Relaxed surfaces of Ti2Mo5S13 (R3)

Miller indices refer to the conventional cell with roughly a = 11.4 Å, c = 17.9 Å. A slab's termination, or an adsorbate's site, needn't be the most stable one. Unless it was free, the lattice is the bulk crystal's, which may come from another functional.

A (0001) slab (20 Mo, 52 S and 8 Ti atoms), relaxed in RPBE with the first 41 atoms held:
80
Lattice="11.7841 0 0 -5.8921 10.2053 0 0 0 25.9453" pbc="T T F"
Ti 0 0 6.732
S 0.499 2.003 7.584
S -4.407 8.772 7.584
S 3.908 9.636 7.584
S 6.752 0.286 7.7
S 3.684 1.059 7.665
S 9.025 2.661 7.665
S 5.892 3.402 7.692
S 2.764 4.215 7.7
S 8.16 5.704 7.7
S 4.967 6.486 7.665
S -0.481 5.029 7.774
S 1.777 7.275 7.774
S -1.296 8.107 7.774
Mo 1.811 0.521 9.121
Mo 10.428 1.308 9.121
Mo 5.438 8.377 9.121
Mo 7.245 2.113 9.24
Mo 4.099 2.875 9.24
Ti 0.946 3.713 9.231
Mo 6.332 5.218 9.24
Ti -3.149 7.53 9.231
Ti 2.203 9.168 9.231
Mo -2.3 4.433 9.279
Mo 3.204 5.997 9.279
Mo 0 6.804 9.348
Mo -0.903 9.981 9.279
S 0.454 1.808 10.645
S -4.553 8.908 10.645
S 4.099 9.695 10.645
S 3.567 1.057 10.742
S 9.085 2.56 10.742
S 5.024 6.588 10.742
S 6.798 0.301 10.791
S 5.892 3.402 10.781
S 2.754 4.167 10.791
S 8.124 5.737 10.791
S -0.468 4.956 10.878
S 1.834 7.322 10.878
S -1.366 8.133 10.878
Ti 0 6.804 12.567
S 1.4 5.46 14.033
S -1.863 6.262 14.033
S 0.463 8.688 14.033
S -0.897 3.095 14.146
S 3.66 7.881 14.146
S -2.763 9.434 14.146
S 0 0 14.188
S 8.654 0.797 14.184
S 5.393 1.607 14.188
S 2.256 2.312 14.184
S 7.696 3.867 14.188
S 4.587 4.731 14.188
S 6.767 7.096 14.184
Mo -0.447 4.974 15.591
Mo 1.808 7.331 15.591
Mo -1.361 8.105 15.591
Ti 6.803 0.302 15.687
Mo 3.6 1.01 15.712
Mo 0.446 1.819 15.716
Mo 9.109 2.612 15.712
Mo 5.892 3.402 15.727
Ti 2.752 4.163 15.687
Ti 8.121 5.74 15.687
Mo 4.967 6.583 15.712
Mo -4.54 8.909 15.716
Mo 4.093 9.682 15.716
S 1.346 5.512 17.126
S -1.791 6.284 17.126
S 0.445 8.615 17.126
S -0.873 3.201 17.223
S 3.556 7.849 17.223
S -2.683 9.361 17.223
S 0 0 17.269
S 8.631 0.791 17.25
S 5.41 1.571 17.251
S 2.262 2.335 17.25
S 7.718 3.9 17.251
S 4.547 4.734 17.251
S 6.783 7.079 17.25

A (0001) slab with H added as an adsorbate (1 H, 20 Mo, 52 S and 8 Ti atoms), relaxed in RPBE with the first 53 atoms held:
81
Lattice="11.7841 0 0 -5.8921 10.2053 0 0 0 25.9453" pbc="T T F"
S 5.409 1.552 6.148
S 7.736 3.908 6.148
S 4.531 4.746 6.148
S 0 0 6.189
S 8.644 0.78 6.183
S 2.246 2.33 6.183
S -0.866 3.199 6.222
S 6.786 7.095 6.183
S 3.555 7.856 6.222
S -2.689 9.356 6.222
S 1.335 5.518 6.315
S -1.781 6.29 6.315
S 0.446 8.603 6.315
Mo 5.892 3.402 7.643
Ti 6.814 0.296 7.732
Mo 3.601 1.017 7.71
Mo 0.445 1.816 7.739
Mo 9.103 2.61 7.71
Ti 2.741 4.156 7.732
Ti 8.12 5.753 7.732
Mo 4.973 6.579 7.71
Mo -4.541 8.912 7.739
Mo 4.097 9.682 7.739
Mo -0.452 4.973 7.857
Mo 1.811 7.328 7.857
Mo -1.36 8.11 7.857
S 5.417 1.618 9.192
S 7.674 3.882 9.192
S 4.585 4.705 9.192
S 0 0 9.28
S 8.649 0.806 9.266
S 2.266 2.312 9.266
S -0.924 3.086 9.294
S 6.761 7.087 9.266
S 3.682 7.862 9.294
S -2.757 9.463 9.294
S 1.402 5.449 9.41
S -1.874 6.267 9.41
S 0.472 8.695 9.41
Ti 0 6.804 10.878
S -0.468 4.956 12.567
S 1.834 7.322 12.567
S -1.366 8.133 12.567
S 6.798 0.301 12.654
S 3.567 1.057 12.703
S 9.085 2.56 12.703
S 5.892 3.402 12.665
S 2.754 4.167 12.654
S 8.124 5.737 12.654
S 5.024 6.588 12.703
S 0.454 1.808 12.8
S -4.553 8.908 12.8
S 4.099 9.695 12.8
Mo 0 6.804 14.1
Mo 7.249 2.113 14.212
Mo 4.097 2.871 14.212
Ti 0.951 3.734 14.2
Mo -2.298 4.427 14.174
Mo 6.33 5.222 14.212
Mo 3.208 6.002 14.174
Ti -3.133 7.515 14.2
Ti 2.183 9.162 14.2
Mo -0.909 9.983 14.174
Mo 1.823 0.525 14.327
Mo 10.418 1.316 14.327
Mo 5.435 8.364 14.327
S 6.752 0.281 15.745
S 2.759 4.218 15.745
S -0.476 5.029 15.672
S 8.165 5.707 15.745
S 1.774 7.279 15.672
S -1.299 8.103 15.672
S 3.685 1.059 15.784
S 9.024 2.661 15.784
S 5.892 3.402 15.758
S 4.967 6.485 15.784
S 0.49 1.97 15.856
S -4.432 8.797 15.858
S 3.941 9.644 15.857
Ti -0.001 0.001 16.885
H 11.776 0.002 18.619

A (0001) slab with H added as an adsorbate (1 H, 20 Mo, 52 S and 8 Ti atoms), relaxed in RPBE with the first 41 atoms held:
81
Lattice="11.7841 0 0 -5.8921 10.2053 0 0 0 25.9453" pbc="T T F"
Ti 0 0 6.732
S 0.499 2.003 7.584
S -4.407 8.772 7.584
S 3.908 9.636 7.584
S 6.752 0.286 7.7
S 3.684 1.059 7.665
S 9.025 2.661 7.665
S 5.892 3.402 7.692
S 2.764 4.215 7.7
S 8.16 5.704 7.7
S 4.967 6.486 7.665
S -0.481 5.029 7.774
S 1.777 7.275 7.774
S -1.296 8.107 7.774
Mo 1.811 0.521 9.121
Mo 10.428 1.308 9.121
Mo 5.438 8.377 9.121
Mo 7.245 2.113 9.24
Mo 4.099 2.875 9.24
Ti 0.946 3.713 9.231
Mo 6.332 5.218 9.24
Ti -3.149 7.53 9.231
Ti 2.203 9.168 9.231
Mo -2.3 4.433 9.279
Mo 3.204 5.997 9.279
Mo 0 6.804 9.348
Mo -0.903 9.981 9.279
S 0.454 1.808 10.645
S -4.553 8.908 10.645
S 4.099 9.695 10.645
S 3.567 1.057 10.742
S 9.085 2.56 10.742
S 5.024 6.588 10.742
S 6.798 0.301 10.791
S 5.892 3.402 10.781
S 2.754 4.167 10.791
S 8.124 5.737 10.791
S -0.468 4.956 10.878
S 1.834 7.322 10.878
S -1.366 8.133 10.878
Ti 0 6.804 12.567
S 1.408 5.468 14.031
S -1.861 6.28 14.036
S 0.471 8.7 14.02
S -0.906 3.108 14.139
S 3.666 7.886 14.144
S -2.781 9.432 14.137
S -0.007 0.011 14.179
S 8.665 0.805 14.16
S 2.24 2.317 14.17
S 7.709 3.906 14.17
S 4.579 4.747 14.169
S 6.766 7.109 14.171
S 5.408 1.611 14.271
Mo -0.44 4.986 15.584
Mo 1.806 7.342 15.587
Mo -1.353 8.126 15.586
Ti 6.875 0.25 15.672
Mo 3.53 0.998 15.712
Mo 0.433 1.833 15.711
Mo 9.093 2.629 15.701
Mo 5.919 3.497 15.723
Ti 2.76 4.163 15.675
Ti 8.119 5.766 15.679
Mo 4.976 6.581 15.707
Mo -4.554 8.916 15.713
Mo 4.094 9.692 15.709
S 5.418 1.583 17.136
S 1.354 5.517 17.121
S -1.781 6.302 17.118
S 0.455 8.613 17.143
S -0.888 3.213 17.212
S 3.565 7.856 17.211
S -2.707 9.352 17.222
S 11.773 0.01 17.266
S 8.639 0.799 17.252
S 2.237 2.346 17.253
S 7.74 3.942 17.256
S 4.534 4.757 17.257
S 6.785 7.092 17.251
H 5.312 1.667 18.492

A (0001) slab with S added as an adsorbate (20 Mo, 53 S and 8 Ti atoms), relaxed in RPBE with the first 53 atoms held:
81
Lattice="11.7841 0 0 -5.8921 10.2053 0 0 0 25.9453" pbc="T T F"
S 5.409 1.552 6.148
S 7.736 3.908 6.148
S 4.531 4.746 6.148
S 0 0 6.189
S 8.644 0.78 6.183
S 2.246 2.33 6.183
S -0.866 3.199 6.222
S 6.786 7.095 6.183
S 3.555 7.856 6.222
S -2.689 9.356 6.222
S 1.335 5.518 6.315
S -1.781 6.29 6.315
S 0.446 8.603 6.315
Mo 5.892 3.402 7.643
Ti 6.814 0.296 7.732
Mo 3.601 1.017 7.71
Mo 0.445 1.816 7.739
Mo 9.103 2.61 7.71
Ti 2.741 4.156 7.732
Ti 8.12 5.753 7.732
Mo 4.973 6.579 7.71
Mo -4.541 8.912 7.739
Mo 4.097 9.682 7.739
Mo -0.452 4.973 7.857
Mo 1.811 7.328 7.857
Mo -1.36 8.11 7.857
S 5.417 1.618 9.192
S 7.674 3.882 9.192
S 4.585 4.705 9.192
S 0 0 9.28
S 8.649 0.806 9.266
S 2.266 2.312 9.266
S -0.924 3.086 9.294
S 6.761 7.087 9.266
S 3.682 7.862 9.294
S -2.757 9.463 9.294
S 1.402 5.449 9.41
S -1.874 6.267 9.41
S 0.472 8.695 9.41
Ti 0 6.804 10.878
S -0.468 4.956 12.567
S 1.834 7.322 12.567
S -1.366 8.133 12.567
S 6.798 0.301 12.654
S 3.567 1.057 12.703
S 9.085 2.56 12.703
S 5.892 3.402 12.665
S 2.754 4.167 12.654
S 8.124 5.737 12.654
S 5.024 6.588 12.703
S 0.454 1.808 12.8
S -4.553 8.908 12.8
S 4.099 9.695 12.8
Mo 0 6.804 14.096
Mo 7.246 2.113 14.209
Mo 4.099 2.873 14.209
Ti 0.951 3.729 14.208
Mo -2.302 4.428 14.17
Mo 6.331 5.219 14.209
Mo 3.209 5.998 14.17
Ti -3.138 7.517 14.208
Ti 2.187 9.164 14.208
Mo -0.906 9.985 14.17
Mo 1.816 0.522 14.311
Mo 10.424 1.312 14.311
Mo 5.436 8.371 14.311
S 6.753 0.285 15.744
S 2.762 4.215 15.744
S -0.48 5.029 15.669
S 8.161 5.706 15.744
S 1.777 7.275 15.669
S -1.297 8.106 15.669
S 3.679 1.058 15.774
S 0.485 1.946 15.841
S 9.029 2.657 15.774
S 5.892 3.402 15.757
S 4.969 6.491 15.774
S -4.449 8.812 15.841
S 3.964 9.652 15.841
Ti 0 0 17.064
S -5.892 10.203 19.156

A (0001) slab (20 Mo, 52 S and 8 Ti atoms), relaxed in RPBE with the first 53 atoms held:
80
Lattice="11.7841 0 0 -5.8921 10.2053 0 0 0 25.9453" pbc="T T F"
S 5.409 1.552 6.148
S 7.736 3.908 6.148
S 4.531 4.746 6.148
S 0 0 6.189
S 8.644 0.78 6.183
S 2.246 2.33 6.183
S -0.866 3.199 6.222
S 6.786 7.095 6.183
S 3.555 7.856 6.222
S -2.689 9.356 6.222
S 1.335 5.518 6.315
S -1.781 6.29 6.315
S 0.446 8.603 6.315
Mo 5.892 3.402 7.643
Ti 6.814 0.296 7.732
Mo 3.601 1.017 7.71
Mo 0.445 1.816 7.739
Mo 9.103 2.61 7.71
Ti 2.741 4.156 7.732
Ti 8.12 5.753 7.732
Mo 4.973 6.579 7.71
Mo -4.541 8.912 7.739
Mo 4.097 9.682 7.739
Mo -0.452 4.973 7.857
Mo 1.811 7.328 7.857
Mo -1.36 8.11 7.857
S 5.417 1.618 9.192
S 7.674 3.882 9.192
S 4.585 4.705 9.192
S 0 0 9.28
S 8.649 0.806 9.266
S 2.266 2.312 9.266
S -0.924 3.086 9.294
S 6.761 7.087 9.266
S 3.682 7.862 9.294
S -2.757 9.463 9.294
S 1.402 5.449 9.41
S -1.874 6.267 9.41
S 0.472 8.695 9.41
Ti 0 6.804 10.878
S -0.468 4.956 12.567
S 1.834 7.322 12.567
S -1.366 8.133 12.567
S 6.798 0.301 12.654
S 3.567 1.057 12.703
S 9.085 2.56 12.703
S 5.892 3.402 12.665
S 2.754 4.167 12.654
S 8.124 5.737 12.654
S 5.024 6.588 12.703
S 0.454 1.808 12.8
S -4.553 8.908 12.8
S 4.099 9.695 12.8
Mo 0 6.804 14.101
Mo 7.255 2.114 14.215
Mo 4.096 2.865 14.215
Ti 0.953 3.747 14.195
Mo -2.299 4.421 14.177
Mo 6.325 5.226 14.215
Mo 3.213 6.004 14.177
Ti -3.124 7.506 14.195
Ti 2.17 9.157 14.195
Mo -0.914 9.986 14.177
Mo 1.828 0.527 14.347
Mo 10.414 1.319 14.347
Mo 5.435 8.359 14.347
S 6.748 0.282 15.746
S 2.762 4.22 15.746
S -0.476 5.032 15.674
S 8.166 5.703 15.746
S 1.772 7.277 15.674
S -1.296 8.102 15.674
S 3.69 1.061 15.801
S 9.02 2.665 15.801
S 5.892 3.402 15.758
S 4.966 6.479 15.801
S 0.5 2.014 15.857
S -4.398 8.765 15.858
S 3.898 9.632 15.858
Ti 0 0 16.697
